Relaxed crystal structures

CeMnGe (P4/nmm), relaxed in PBE:
{"group": "P4/nmm", "origin": 2, "cell": {"a": 4.139, "c": 7.186}, "sites": [["Ce", "2c", 0.25, 0.25, 0.67], ["Mn", "2a", 0.75, 0.25, 0], ["Ge", "2c", 0.25, 0.25, 0.2106]]}
